Relaxed structures: Cmcm ZrSi2(010) on P-3c1 Mg4Nb2O9(0001)

5 cells of ZrSi2(010) on 3 of Mg4Nb2O9(0001), with [101] along [11-20]; the film is strained by +2.8% and −1.1% in the plane and −0.4% along its normal. The learned potential PET-MAD placed the film on the substrate, for up to three pairs of terminations. DFT then relaxed up to 6 Å on each side of the interface, with the rest of the substrate held and the rest of the film rigid, and the same atoms of each slab alone.

The interface (36 Mg, 18 Nb, 81 O, 40 Si and 20 Zr atoms), relaxed in r2SCAN+rVV10:
195
Lattice="5.1378 0 0 -2.5689 13.3485 0 0 0 48" pbc="T T F"
Mg -0.002 2.964 7.008
Mg 2.567 7.414 7.008
Mg -0.002 11.863 7.008
O 1.679 0.129 7.356
O 4.184 1.386 7.354
O 1.841 2.925 7.357
O 4.248 4.578 7.356
O 1.615 5.835 7.354
O -0.728 7.375 7.357
O 1.679 9.027 7.356
O -0.954 10.285 7.354
O 1.841 11.824 7.357
Nb 2.567 4.447 8.171
Nb -0.002 8.896 8.171
Nb 2.567 13.346 8.171
Mg 2.568 1.481 8.742
Mg -0.001 5.93 8.742
Mg 2.568 10.38 8.742
O 0.744 1.305 9.669
O 3.324 3.15 9.673
O 1.064 4.442 9.671
O 3.313 5.754 9.669
O 0.755 7.6 9.673
O -1.505 8.891 9.671
O 0.744 10.204 9.669
O -1.814 12.049 9.673
O 1.064 13.341 9.671
Mg -0.001 2.966 10.536
Mg 2.568 7.415 10.536
Mg -0.001 11.865 10.536
Nb 0 0 11.179
Nb 2.569 4.449 11.179
Nb 0 8.899 11.179
O 4.391 1.55 11.991
O 1.6 3.028 11.991
O 4.285 4.321 11.991
O 1.822 5.999 11.991
O -0.969 7.477 11.991
O 1.716 8.771 11.991
O -0.747 10.449 11.991
O 1.6 11.927 11.991
O -0.853 13.22 11.991
Mg 2.569 1.483 12.94
Mg 0 5.933 12.94
Mg 2.569 10.382 12.94
Mg 0 2.966 13.396
Mg 2.569 7.416 13.396
Mg 0 11.865 13.396
O 3.422 0.128 14.344
O 0.969 1.422 14.344
O 3.316 2.9 14.344
O 0.853 4.578 14.344
O 3.538 5.871 14.344
O 0.747 7.349 14.344
O -1.716 9.027 14.344
O 0.969 10.321 14.344
O -1.822 11.799 14.344
Nb 0 0 15.144
Nb 2.569 4.449 15.144
Nb 0 8.899 15.144
Mg 2.569 1.483 15.835
Mg 0 5.933 15.835
Mg 2.569 10.382 15.835
O 1.491 0 16.652
O 4.392 1.291 16.652
O 1.823 3.158 16.652
O 4.06 4.449 16.652
O 1.823 5.741 16.652
O -0.745 7.608 16.652
O 1.491 8.899 16.652
O -0.745 10.19 16.652
O 1.823 12.057 16.652
Mg 0 2.966 17.47
Mg 2.569 7.416 17.47
Mg 0 11.865 17.47
Nb 0 0 18.161
Nb 2.569 4.449 18.161
Nb 0 8.899 18.161
O 0.747 1.55 18.961
O 3.538 3.028 18.961
O 0.853 4.321 18.961
O 3.316 5.999 18.961
O 0.969 7.477 18.961
O 3.422 8.771 18.961
O 0.747 10.449 18.961
O -1.6 11.927 18.961
O 0.853 13.22 18.961
Mg 2.569 1.483 19.909
Mg 0 5.933 19.909
Mg 2.569 10.382 19.909
Mg 0 2.966 20.365
Mg 2.569 7.416 20.365
Mg 0 11.865 20.365
O 1.716 0.128 21.314
O 4.169 1.422 21.314
O 1.822 2.9 21.314
O -0.853 4.578 21.314
O 1.6 5.871 21.314
O -0.747 7.349 21.314
O 1.716 9.027 21.314
O -0.969 10.321 21.314
O 1.822 11.799 21.314
Nb 5.135 0.011 22.15
Nb 2.56 4.424 22.128
Nb 0.007 8.911 22.096
Mg 2.578 1.454 22.805
Mg -0.031 5.944 22.751
Mg 2.595 10.39 22.776
O 0.775 1.253 23.624
O 3.285 3.177 23.603
O 1.019 4.498 23.614
O 0.745 7.557 23.613
O -1.471 8.882 23.596
O 0.776 10.2 23.552
O 1.075 13.304 23.646
O 3.323 5.767 23.746
O -1.796 12.036 23.714
Mg -0.062 2.927 24.468
Mg 2.578 7.46 24.492
Mg 0.069 11.826 24.528
Nb 2.43 4.505 25.15
Nb 0.062 8.878 25.061
Nb -2.53 13.299 25.21
O 1.475 3.052 25.734
O 1.771 8.782 25.717
O 4.367 1.51 25.77
O -0.596 10.449 25.812
O 1.691 11.903 26.131
O 4.031 4.16 26.159
O 1.689 5.897 26.224
O -0.958 7.678 26.165
O 1.619 0.036 26.259
Mg 2.614 1.699 26.415
Mg 2.75 10.266 26.384
Mg -0.281 5.899 26.575
Zr 4.247 3.316 28.448
Zr -0.964 8.463 28.477
Zr 1.482 0.399 28.629
Zr 1.726 5.914 28.63
Zr 1.452 11.335 28.603
Si 1.601 8.612 28.968
Si 1.674 3.166 29.058
Si -1.107 11.14 29.108
Si 4.042 0.633 29.161
Si -0.852 5.872 29.207
Si 0.312 1.905 30.672
Si 2.898 4.53 30.697
Si 0.367 7.26 30.697
Si 2.822 9.853 30.686
Si 0.257 12.542 30.735
Zr 2.877 1.885 31.542
Zr 0.314 4.539 31.546
Zr 2.916 7.212 31.563
Zr 0.272 9.883 31.57
Zr -2.293 12.557 31.559
Si 1.589 0.544 33.675
Si 4.158 0.539 33.679
Si 1.589 3.209 33.679
Si 4.158 3.213 33.675
Si -0.98 5.879 33.679
Si 1.589 5.883 33.675
Si 1.589 8.548 33.679
Si -0.979 8.553 33.675
Si -0.98 11.218 33.679
Si 1.589 11.222 33.675
Zr 0.3 1.878 35.808
Zr 2.869 4.548 35.808
Zr 0.3 7.217 35.808
Zr 2.869 9.887 35.808
Zr 0.3 12.556 35.808
Si 2.87 1.877 36.599
Si 0.301 4.547 36.599
Si 2.87 7.217 36.599
Si 0.301 9.886 36.599
Si -2.268 12.556 36.599
Si 1.585 0.541 38.145
Si 4.154 3.21 38.145
Si 1.585 5.88 38.145
Si -0.984 8.55 38.145
Si 1.585 11.22 38.145
Zr 4.155 0.539 38.889
Zr 1.587 3.208 38.889
Zr -0.982 5.878 38.889
Zr 1.587 8.548 38.889
Zr -0.982 11.217 38.889
Si 0.311 1.865 41.05
Si 2.88 4.534 41.05
Si 0.311 7.204 41.05
Si 2.88 9.874 41.05
Si 0.311 12.543 41.05
Si 2.875 1.883 41.053
Si 0.306 4.553 41.053
Si 2.875 7.222 41.053
Si 0.306 9.892 41.053
Si -2.263 12.562 41.053

The strained slab of Cmcm ZrSi2(010) alone (40 Si and 20 Zr atoms), relaxed in r2SCAN+rVV10:
60
Lattice="5.1378 0 0 -2.5689 13.3485 0 0 0 25.6" pbc="T T F"
Si 4.18 0.465 5.862
Si 1.637 8.491 5.867
Zr 1.614 0.463 6.529
Zr -0.932 8.505 6.525
Zr 1.631 11.153 6.478
Zr 4.167 3.091 6.554
Zr 1.658 5.868 6.553
Si 1.608 3.123 7.179
Si -0.92 5.841 7.162
Si -0.937 11.158 7.224
Si 0.209 1.705 8.531
Si 0.474 7.258 8.525
Si 2.805 9.728 8.535
Si 0.468 12.596 8.523
Si 2.915 4.485 8.671
Zr 2.841 1.838 9.526
Zr 0.346 4.484 9.492
Zr 2.982 7.132 9.525
Zr 0.292 9.878 9.515
Zr -2.164 12.436 9.518
Si 1.631 0.482 11.624
Si 4.199 0.477 11.628
Si 1.631 3.147 11.628
Si 4.2 3.151 11.624
Si -0.938 5.817 11.628
Si 1.631 5.821 11.624
Si -0.938 8.491 11.624
Si 1.631 8.486 11.628
Si -0.938 11.156 11.628
Si 1.631 11.16 11.624
Zr 0.342 1.816 13.757
Zr 2.911 4.486 13.757
Zr 0.342 7.155 13.757
Zr 2.911 9.825 13.757
Zr 0.342 12.495 13.757
Si 2.911 1.815 14.549
Si 0.342 4.485 14.549
Si 2.911 7.155 14.549
Si 0.342 9.825 14.549
Si -2.227 12.494 14.549
Si 1.627 0.479 16.095
Si 4.196 3.148 16.095
Si 1.627 5.818 16.095
Si -0.942 8.488 16.095
Si 1.627 11.158 16.095
Zr 4.197 0.477 16.838
Zr 1.628 3.146 16.838
Zr -0.941 5.816 16.838
Zr 1.628 8.486 16.838
Zr -0.941 11.155 16.838
Si 0.352 1.803 18.999
Si 2.917 1.821 19.002
Si 0.348 4.49 19.002
Si 2.921 4.472 18.999
Si 0.352 7.142 18.999
Si 2.917 7.16 19.002
Si 0.348 9.83 19.002
Si 2.921 9.812 18.999
Si -2.221 12.5 19.002
Si 0.352 12.481 18.999

The interface (36 Mg, 18 Nb, 81 O, 40 Si and 20 Zr atoms), relaxed in r2SCAN+rVV10:
195
Lattice="5.1378 0 0 -2.5689 13.3485 0 0 0 48" pbc="T T F"
Mg -0.002 2.964 6.811
Mg 2.567 7.414 6.811
Mg -0.002 11.863 6.811
O 1.679 0.129 7.16
O 4.184 1.386 7.157
O 1.841 2.925 7.16
O 4.248 4.578 7.16
O 1.615 5.835 7.157
O -0.728 7.375 7.16
O 1.679 9.027 7.16
O -0.954 10.285 7.157
O 1.841 11.824 7.16
Nb 2.567 4.447 7.974
Nb -0.002 8.896 7.974
Nb 2.567 13.346 7.974
Mg 2.568 1.481 8.546
Mg -0.001 5.93 8.546
Mg 2.568 10.38 8.546
O 0.744 1.305 9.473
O 3.324 3.15 9.476
O 1.064 4.442 9.474
O 3.313 5.754 9.473
O 0.755 7.6 9.476
O -1.505 8.891 9.474
O 0.744 10.204 9.473
O -1.814 12.049 9.476
O 1.064 13.341 9.474
Mg -0.001 2.966 10.339
Mg 2.568 7.415 10.339
Mg -0.001 11.865 10.339
Nb 0 0 10.982
Nb 2.569 4.449 10.982
Nb 0 8.899 10.982
O 4.391 1.55 11.794
O 1.6 3.028 11.794
O 4.285 4.321 11.794
O 1.822 5.999 11.794
O -0.969 7.477 11.794
O 1.716 8.771 11.794
O -0.747 10.449 11.794
O 1.6 11.927 11.794
O -0.853 13.22 11.794
Mg 2.569 1.483 12.743
Mg 0 5.933 12.743
Mg 2.569 10.382 12.743
Mg 0 2.966 13.199
Mg 2.569 7.416 13.199
Mg 0 11.865 13.199
O 3.422 0.128 14.147
O 0.969 1.422 14.147
O 3.316 2.9 14.147
O 0.853 4.578 14.147
O 3.538 5.871 14.147
O 0.747 7.349 14.147
O -1.716 9.027 14.147
O 0.969 10.321 14.147
O -1.822 11.799 14.147
Nb 0 0 14.947
Nb 2.569 4.449 14.947
Nb 0 8.899 14.947
Mg 2.569 1.483 15.638
Mg 0 5.933 15.638
Mg 2.569 10.382 15.638
O 1.491 0 16.456
O 4.392 1.291 16.456
O 1.823 3.158 16.456
O 4.06 4.449 16.456
O 1.823 5.741 16.456
O -0.745 7.608 16.456
O 1.491 8.899 16.456
O -0.745 10.19 16.456
O 1.823 12.057 16.456
Mg 0 2.966 17.273
Mg 2.569 7.416 17.273
Mg 0 11.865 17.273
Nb 0 0 17.964
Nb 2.569 4.449 17.964
Nb 0 8.899 17.964
O 0.747 1.55 18.764
O 3.538 3.028 18.764
O 0.853 4.321 18.764
O 3.316 5.999 18.764
O 0.969 7.477 18.764
O 3.422 8.771 18.764
O 0.747 10.449 18.764
O -1.6 11.927 18.764
O 0.853 13.22 18.764
Mg 2.569 1.483 19.712
Mg 0 5.933 19.712
Mg 2.569 10.382 19.712
Mg 0 2.966 20.168
Mg 2.569 7.416 20.168
Mg 0 11.865 20.168
O 1.716 0.128 21.117
O 4.169 1.422 21.117
O 1.822 2.9 21.117
O -0.853 4.578 21.117
O 1.6 5.871 21.117
O -0.747 7.349 21.117
O 1.716 9.027 21.117
O -0.969 10.321 21.117
O 1.822 11.799 21.117
Nb 0.002 0.002 21.921
Nb 2.564 4.451 21.919
Nb -0.001 8.893 21.919
Mg 2.583 1.51 22.599
Mg -0.013 5.904 22.576
Mg 2.576 10.385 22.623
O 3.358 3.182 23.396
O 1.08 4.442 23.387
O 3.309 5.797 23.39
O 0.735 10.186 23.411
O 1.058 13.338 23.421
O 0.785 1.276 23.47
O 0.658 7.581 23.462
O -1.515 8.87 23.46
O -1.794 12.072 23.47
Mg 2.472 7.416 24.272
Mg 0.031 11.819 24.313
Mg 0.021 3.006 24.364
Nb 5.107 0.036 24.925
Nb 2.6 4.479 24.898
Nb -0.026 8.914 24.943
O 4.309 1.546 25.605
O 1.853 6.034 25.626
O 1.702 8.859 25.607
O 1.629 3.078 25.671
O 4.284 4.407 25.678
O -0.792 10.435 25.672
O 1.576 11.991 25.685
O -0.832 7.628 26.247
O -1.066 13.279 26.225
Mg 2.594 1.622 26.43
Mg 0.137 5.856 26.426
Mg 2.518 10.432 26.389
Si -1.057 7.753 28.036
Si -1.078 13.001 28.024
Si 4.093 2.371 28.716
Si 1.52 5.014 28.772
Si 1.516 10.361 28.941
Zr 1.527 7.685 29.166
Zr -1.045 10.371 29.201
Zr 1.506 13.043 29.162
Zr 1.519 2.356 29.267
Zr 4.086 5.028 29.254
Si 0.223 1.005 31.308
Si 2.811 1.022 31.31
Si 2.796 3.681 31.348
Si 0.248 6.362 31.304
Si 2.797 6.373 31.312
Si 0.253 9.026 31.307
Si 2.817 9.029 31.3
Si 0.245 11.708 31.306
Si 2.811 11.701 31.3
Si 0.222 3.705 31.351
Zr 4.093 2.357 33.454
Zr 1.524 5.026 33.454
Zr -1.045 7.696 33.454
Zr 1.524 10.366 33.454
Zr -1.045 13.035 33.454
Si 1.524 2.356 34.246
Si 4.093 5.026 34.246
Si 1.524 7.696 34.246
Si -1.045 10.365 34.246
Si 1.524 13.035 34.246
Si 0.243 1.02 35.776
Si 2.812 3.69 35.776
Si 0.243 6.36 35.776
Si 2.812 9.03 35.776
Si 0.243 11.699 35.776
Zr 2.813 1.022 36.572
Zr 0.244 3.691 36.572
Zr 2.813 6.361 36.572
Zr 0.244 9.031 36.572
Zr 2.813 11.7 36.572
Si 1.528 2.352 38.72
Si 4.098 2.36 38.715
Si 1.529 5.03 38.715
Si 4.097 5.022 38.72
Si -1.04 7.7 38.715
Si 1.528 7.691 38.72
Si -1.04 10.361 38.72
Si 1.529 10.369 38.715
Si -1.04 13.039 38.715
Si 1.528 13.031 38.72
Zr 0.238 1.018 40.829
Zr 2.806 3.688 40.829
Zr 0.238 6.358 40.829
Zr 2.807 9.027 40.829
Zr 0.238 11.697 40.829
Si 2.805 1.018 41.393
Si 0.236 3.687 41.393
Si 2.805 6.357 41.393
Si 0.236 9.027 41.393
Si 2.805 11.696 41.393

The strained slab of Cmcm ZrSi2(010) alone (40 Si and 20 Zr atoms), relaxed in r2SCAN+rVV10:
60
Lattice="5.1378 0 0 -2.5689 13.3485 0 0 0 25.92" pbc="T T F"
Si 4.098 2.329 6.611
Si 1.529 4.999 6.616
Si -1.04 7.668 6.608
Si 1.529 10.338 6.616
Si -1.04 13.008 6.611
Zr 1.529 2.329 7.151
Zr 4.098 4.999 7.151
Zr 1.529 7.668 7.151
Zr -1.04 10.338 7.152
Zr 1.529 13.008 7.151
Si 0.244 0.994 9.268
Si 2.814 0.995 9.274
Si 0.245 3.665 9.274
Si 2.813 3.664 9.268
Si 0.244 6.333 9.268
Si 2.813 6.334 9.274
Si 0.245 9.004 9.274
Si 2.813 9.003 9.268
Si 0.245 11.673 9.268
Si 2.814 11.674 9.274
Zr 4.099 2.33 11.407
Zr 1.53 5 11.407
Zr -1.039 7.669 11.407
Zr 1.53 10.339 11.407
Zr -1.039 13.009 11.407
Si 1.53 2.33 12.198
Si 4.099 5 12.198
Si 1.53 7.669 12.198
Si -1.039 10.339 12.198
Si 1.53 13.008 12.198
Si 0.249 0.994 13.729
Si 2.818 3.664 13.729
Si 0.249 6.333 13.729
Si 2.818 9.003 13.729
Si 0.249 11.673 13.729
Zr 2.819 0.995 14.524
Zr 0.25 3.665 14.524
Zr 2.818 6.335 14.524
Zr 0.25 9.004 14.524
Zr 2.819 11.674 14.524
Si 1.534 2.325 16.673
Si 4.104 2.334 16.667
Si 1.535 5.003 16.667
Si 4.103 4.995 16.673
Si -1.034 7.673 16.667
Si 1.534 7.665 16.673
Si -1.035 10.335 16.673
Si 1.535 10.343 16.667
Si -1.034 13.012 16.667
Si 1.534 13.004 16.673
Zr 0.244 0.992 18.781
Zr 2.812 3.662 18.781
Zr 0.244 6.331 18.781
Zr 2.812 9.001 18.781
Zr 0.244 11.671 18.781
Si 2.811 0.991 19.346
Si 0.242 3.661 19.346
Si 2.811 6.33 19.346
Si 0.242 9 19.346
Si 2.811 11.67 19.346

The interface (36 Mg, 18 Nb, 81 O, 40 Si and 20 Zr atoms), relaxed in r2SCAN+rVV10:
195
Lattice="5.1378 0 0 -2.5689 13.3485 0 0 0 48" pbc="T T F"
Mg -0.002 2.964 6.736
Mg 2.567 7.414 6.736
Mg -0.002 11.863 6.736
O 1.679 0.129 7.084
O 4.184 1.386 7.081
O 1.841 2.925 7.085
O 4.248 4.578 7.084
O 1.615 5.835 7.081
O -0.728 7.375 7.085
O 1.679 9.027 7.084
O -0.954 10.285 7.081
O 1.841 11.824 7.085
Nb 2.567 4.447 7.899
Nb -0.002 8.896 7.899
Nb 2.567 13.346 7.899
Mg 2.568 1.481 8.47
Mg -0.001 5.93 8.47
Mg 2.568 10.38 8.47
O 0.744 1.305 9.397
O 3.324 3.15 9.4
O 1.064 4.442 9.398
O 3.313 5.754 9.397
O 0.755 7.6 9.4
O -1.505 8.891 9.398
O 0.744 10.204 9.397
O -1.814 12.049 9.4
O 1.064 13.341 9.398
Mg -0.001 2.966 10.264
Mg 2.568 7.415 10.264
Mg -0.001 11.865 10.264
Nb 0 0 10.907
Nb 2.569 4.449 10.907
Nb 0 8.899 10.907
O 4.391 1.55 11.718
O 1.6 3.028 11.718
O 4.285 4.321 11.718
O 1.822 5.999 11.718
O -0.969 7.477 11.718
O 1.716 8.771 11.718
O -0.747 10.449 11.718
O 1.6 11.927 11.718
O -0.853 13.22 11.718
Mg 2.569 1.483 12.667
Mg 0 5.933 12.667
Mg 2.569 10.382 12.667
Mg 0 2.966 13.123
Mg 2.569 7.416 13.123
Mg 0 11.865 13.123
O 3.422 0.128 14.072
O 0.969 1.422 14.072
O 3.316 2.9 14.072
O 0.853 4.578 14.072
O 3.538 5.871 14.072
O 0.747 7.349 14.072
O -1.716 9.027 14.072
O 0.969 10.321 14.072
O -1.822 11.799 14.072
Nb 0 0 14.871
Nb 2.569 4.449 14.871
Nb 0 8.899 14.871
Mg 2.569 1.483 15.563
Mg 0 5.933 15.563
Mg 2.569 10.382 15.563
O 1.491 0 16.38
O 4.392 1.291 16.38
O 1.823 3.158 16.38
O 4.06 4.449 16.38
O 1.823 5.741 16.38
O -0.745 7.608 16.38
O 1.491 8.899 16.38
O -0.745 10.19 16.38
O 1.823 12.057 16.38
Mg 0 2.966 17.197
Mg 2.569 7.416 17.197
Mg 0 11.865 17.197
Nb 0 0 17.889
Nb 2.569 4.449 17.889
Nb 0 8.899 17.889
O 0.747 1.55 18.688
O 3.538 3.028 18.688
O 0.853 4.321 18.688
O 3.316 5.999 18.688
O 0.969 7.477 18.688
O 3.422 8.771 18.688
O 0.747 10.449 18.688
O -1.6 11.927 18.688
O 0.853 13.22 18.688
Mg 2.569 1.483 19.637
Mg 0 5.933 19.637
Mg 2.569 10.382 19.637
Mg 0 2.966 20.093
Mg 2.569 7.416 20.093
Mg 0 11.865 20.093
O 1.716 0.128 21.041
O 4.169 1.422 21.041
O 1.822 2.9 21.041
O -0.853 4.578 21.041
O 1.6 5.871 21.041
O -0.747 7.349 21.041
O 1.716 9.027 21.041
O -0.969 10.321 21.041
O 1.822 11.799 21.041
Nb 0.002 0.001 21.852
Nb 2.57 4.448 21.85
Nb -0.004 8.9 21.85
Mg 2.566 1.481 22.507
Mg 0 5.938 22.504
Mg 2.568 10.378 22.507
O -1.505 8.891 23.342
O 0.748 1.3 23.358
O 3.316 3.144 23.354
O 1.059 4.455 23.357
O 3.32 5.757 23.358
O 0.758 7.598 23.367
O 0.755 10.203 23.356
O -1.826 12.044 23.356
O 1.057 13.341 23.367
Mg -0.006 2.962 24.301
Mg 2.571 7.427 24.311
Mg -0.01 11.859 24.303
Nb 2.56 4.458 24.842
Nb 0.002 8.909 24.843
Nb 2.56 13.326 24.851
O -0.757 10.424 25.618
O 4.409 1.502 25.673
O 1.615 3.067 25.661
O 4.24 4.318 25.657
O 1.837 5.973 25.685
O -0.964 7.526 25.659
O 1.664 8.784 25.72
O 1.623 11.949 25.724
O -0.897 13.216 25.661
Mg 2.558 1.484 26.073
Mg -0.019 5.94 26.073
Mg 2.579 10.375 26.204
Si 1.007 11.597 28.743
Si 1.198 1.328 28.793
Si 3.606 1.378 28.771
Si 1.043 6.166 28.783
Si 3.771 6.202 28.764
Si -1.354 9.213 28.824
Si 1.013 9.226 28.767
Si -1.357 11.616 28.786
Si 1.093 3.749 28.87
Si 3.661 3.78 28.882
Zr 2.388 13.111 30.749
Zr 2.389 7.746 30.773
Zr 2.393 2.459 31.074
Zr -0.19 5.06 31.073
Zr -0.192 10.431 31.084
Si -0.171 2.394 31.699
Si 2.376 5.12 31.702
Si -0.183 7.759 31.668
Si 2.379 10.433 31.666
Si -0.185 13.103 31.663
Si 3.67 1.087 33.255
Si 1.101 3.757 33.255
Si 3.67 6.427 33.255
Si 1.101 9.096 33.255
Si -1.468 11.766 33.255
Zr 1.102 1.089 34.051
Zr 3.671 3.758 34.051
Zr 1.102 6.428 34.051
Zr -1.467 9.098 34.051
Zr 1.102 11.767 34.051
Si -0.182 2.42 36.183
Si 2.387 2.424 36.178
Si -0.182 5.094 36.178
Si 2.387 5.09 36.183
Si -0.182 7.759 36.183
Si 2.387 7.763 36.178
Si -0.182 10.433 36.178
Si 2.387 10.429 36.183
Si -0.182 13.099 36.183
Si 2.387 13.103 36.178
Zr 3.668 1.087 38.286
Zr 1.099 3.757 38.286
Zr 3.668 6.426 38.286
Zr 1.099 9.096 38.286
Zr -1.47 11.766 38.286
Si 1.099 1.088 39.185
Si 3.668 3.757 39.185
Si 1.1 6.427 39.185
Si -1.469 9.097 39.185
Si 1.1 11.767 39.185
Si 2.384 2.423 40.859
Si -0.185 5.093 40.859
Si 2.384 7.763 40.859
Si -0.185 10.432 40.859
Si 2.384 13.102 40.859
Zr -0.187 2.423 41.203
Zr 2.382 5.093 41.203
Zr -0.187 7.762 41.203
Zr 2.382 10.432 41.203
Zr -0.187 13.102 41.203

The strained slab of Cmcm ZrSi2(010) alone (40 Si and 20 Zr atoms), relaxed in r2SCAN+rVV10:
60
Lattice="5.1378 0 0 -2.5689 13.3485 0 0 0 25.6" pbc="T T F"
Si 1.143 6.673 6.524
Si 3.549 6.671 6.479
Si -1.398 11.462 6.509
Si 0.99 11.469 6.537
Si 1.171 1.282 6.609
Si 3.548 1.299 6.587
Si 1.164 3.63 6.629
Si 3.538 3.65 6.641
Si -1.479 9.078 6.708
Si 1.054 9.084 6.716
Zr 2.357 13.086 8.547
Zr -0.212 5.113 8.599
Zr 2.359 2.43 8.91
Zr 2.363 7.79 8.858
Zr -0.219 10.398 8.877
Si -0.21 2.424 9.456
Si 2.356 5.101 9.472
Si -0.203 7.741 9.499
Si 2.348 10.458 9.496
Si -0.211 13.097 9.456
Si 3.641 1.091 11.055
Si 1.073 3.76 11.055
Si 3.641 6.43 11.055
Si 1.073 9.1 11.055
Si -1.496 11.769 11.055
Zr 1.073 1.092 11.85
Zr 3.642 3.761 11.85
Zr 1.074 6.431 11.85
Zr -1.496 9.101 11.85
Zr 1.074 11.771 11.85
Si -0.211 2.423 13.982
Si 2.358 2.427 13.978
Si -0.211 5.097 13.978
Si 2.358 5.093 13.982
Si -0.211 7.763 13.982
Si 2.358 7.767 13.978
Si -0.211 10.436 13.978
Si 2.358 10.432 13.982
Si -0.211 13.102 13.982
Si 2.358 13.106 13.978
Zr 3.64 1.09 16.085
Zr 1.071 3.76 16.085
Zr 3.64 6.43 16.085
Zr 1.071 9.099 16.085
Zr -1.498 11.769 16.085
Si 1.071 1.091 16.984
Si 3.64 3.761 16.984
Si 1.071 6.43 16.984
Si -1.498 9.1 16.984
Si 1.071 11.77 16.984
Si 2.356 2.426 18.659
Si -0.213 5.096 18.659
Si 2.356 7.766 18.659
Si -0.213 10.435 18.659
Si 2.356 13.105 18.659
Zr -0.216 2.426 19.003
Zr 2.353 5.096 19.003
Zr -0.216 7.765 19.003
Zr 2.353 10.435 19.003
Zr -0.216 13.105 19.003
